Relaxed point defects in Ge3As2Te6 (R-3m)

Each is one defect in a periodic cell, named by the atoms that it adds and removes. Nearby atoms may have rearranged, and its site needn't be the most stable one. Unless it was free, the lattice is the bulk crystal's, which may come from another functional.

Hf in place of one As atom (As13Ge21HfTe42, charge +1), loosely relaxed in r2SCAN+rVV10:
77
Lattice="-8.2608 -7.1541 0 2.0652 -10.7311 0 -4.1304 -2.3847 20.1818" pbc="T T T"
Te -6.195 -15.514 1.77
Te -4.122 -11.942 1.774
Te 0.001 -11.91 1.764
Te -6.187 -8.357 1.774
Te -2.064 -8.345 1.779
Te -4.14 -4.772 1.763
Te -0.009 -4.769 1.769
Ge -8.196 -9.533 3.426
Ge -2.049 -13.152 3.458
Ge -6.265 -13.125 3.453
Ge -4.111 -9.663 3.452
Ge -0.012 -9.581 3.519
Ge -6.198 -6 3.471
Ge -2.066 -5.998 3.471
Te -4.067 -14.325 5.261
Te -6.196 -10.76 5.256
Te -2.062 -10.737 5.262
Te -8.263 -7.173 5.257
Te 0 -7.164 5.256
Te -4.137 -7.11 5.261
Te -2.104 -3.603 5.288
Hf -4.119 -4.782 6.986
As -6.238 -15.558 7.051
As -8.247 -12.001 7.098
As 0.009 -11.954 7.065
As -4.165 -11.932 7.087
As -6.271 -8.423 7.105
As -2.085 -8.424 7.065
Te -8.242 -16.697 8.604
Te -6.187 -13.12 8.649
Te -2.056 -13.131 8.613
Te -4.113 -9.574 8.644
Te -6.178 -6.01 8.624
Te -2.055 -5.987 8.619
Te -8.252 -9.557 8.663
Te -4.163 -14.274 11.535
Te -6.24 -10.699 11.54
Te -4.16 -7.124 11.542
Te -2.098 -3.547 11.549
Te -8.274 -14.287 11.58
Te -2.104 -10.682 11.559
Te -8.312 -7.125 11.55
As -6.176 -15.426 13.071
As -8.227 -11.864 13.091
As -4.105 -11.865 13.071
As -10.291 -8.303 13.075
As -6.172 -8.287 13.071
As -2.041 -8.312 13.087
As -4.104 -4.718 13.081
Te -8.267 -16.671 14.983
Te -10.336 -13.084 14.979
Te -6.205 -13.09 14.979
Te -2.082 -13.101 14.979
Te -8.27 -9.514 14.977
Te -4.143 -9.515 14.969
Te -6.193 -5.947 14.982
Ge -8.239 -14.272 16.621
Ge -4.111 -14.28 16.626
Ge -10.308 -10.703 16.628
Ge -6.173 -10.687 16.627
Ge -2.034 -10.693 16.626
Ge -8.233 -7.114 16.637
Ge -4.102 -7.11 16.623
Te -10.337 -15.496 18.471
Te -6.207 -15.494 18.473
Te -8.269 -11.908 18.461
Te -4.136 -11.921 18.475
Te -10.328 -8.34 18.463
Te -6.198 -8.344 18.47
Te -4.137 -4.763 18.47
Ge -8.259 -16.73 20.143
Ge -10.306 -13.119 20.123
Ge -6.173 -13.117 20.149
Ge -4.11 -9.556 20.147
Ge -8.22 -9.535 20.13
Ge -6.194 -5.953 20.143
Ge -12.37 -9.533 20.152

Hf in place of one As atom (As13Ge21HfTe42, charge -1), relaxed in r2SCAN+rVV10:
77
Lattice="-8.2608 -7.1541 0 2.0652 -10.7311 0 -4.1304 -2.3847 20.1818" pbc="T T T"
Ge -2.076 -10.735 0.004
Te 0.008 -11.917 1.735
Te -6.177 -8.359 1.747
Te -2.046 -8.343 1.748
Te -4.129 -4.773 1.732
Te -0.001 -4.784 1.734
Te -6.179 -15.522 1.761
Te -4.103 -11.929 1.755
Ge -8.179 -9.518 3.422
Ge -6.258 -13.155 3.511
Ge -2.037 -13.129 3.537
Ge -4.151 -9.67 3.482
Ge -0.005 -9.58 3.529
Ge -2.041 -6.013 3.483
Ge -6.187 -5.943 3.479
Te -4.06 -14.338 5.239
Te -6.157 -10.759 5.237
Te -2.028 -10.724 5.225
Te -8.25 -7.18 5.227
Te -4.124 -7.108 5.24
Te 0.028 -7.145 5.216
Te -2.101 -3.611 5.291
As -0.011 -11.954 7.026
Hf -4.133 -4.823 6.973
As -6.269 -15.571 7.096
As -8.102 -11.995 7.14
As -4.09 -11.85 7.136
As -6.232 -8.475 7.07
As -2.083 -8.257 7.103
Te -8.266 -16.675 8.579
Te -6.22 -13.166 8.638
Te -2.031 -13.151 8.584
Te -8.204 -9.596 8.63
Te -4.164 -9.618 8.65
Te -6.181 -6.006 8.576
Te -2.171 -6.029 8.647
Te -4.17 -14.302 11.527
Te -6.183 -10.695 11.508
Te -4.189 -7.111 11.528
Te -2.043 -3.549 11.541
Te -8.292 -14.282 11.579
Te -2.11 -10.674 11.559
Te -8.314 -7.143 11.555
As -4.104 -11.843 13.04
As -6.212 -15.426 13.087
As -8.288 -11.846 13.091
As -10.284 -8.309 13.057
As -6.198 -8.34 13.091
As -2.08 -8.27 13.099
As -4.168 -4.762 13.061
Te -8.284 -16.674 14.96
Te -10.348 -13.1 14.952
Te -6.212 -13.1 14.965
Te -2.09 -13.111 14.98
Te -8.282 -9.538 14.967
Te -4.153 -9.527 14.952
Te -6.2 -5.96 14.953
Ge -8.254 -14.292 16.635
Ge -4.132 -14.283 16.609
Ge -10.339 -10.699 16.625
Ge -6.193 -10.691 16.622
Ge -2.068 -10.721 16.64
Ge -8.266 -7.098 16.641
Ge -4.097 -7.106 16.625
Te -10.342 -15.504 18.447
Te -6.212 -15.506 18.448
Te -8.266 -11.911 18.444
Te -6.204 -8.351 18.445
Te -10.317 -8.339 18.424
Te -4.13 -11.931 18.453
Te -4.135 -4.774 18.451
Ge -10.302 -13.117 20.138
Ge -4.141 -9.562 20.142
Ge -8.216 -9.522 20.146
Ge -8.263 -16.721 20.152
Ge -12.383 -9.54 20.155
Ge -6.185 -5.968 20.163
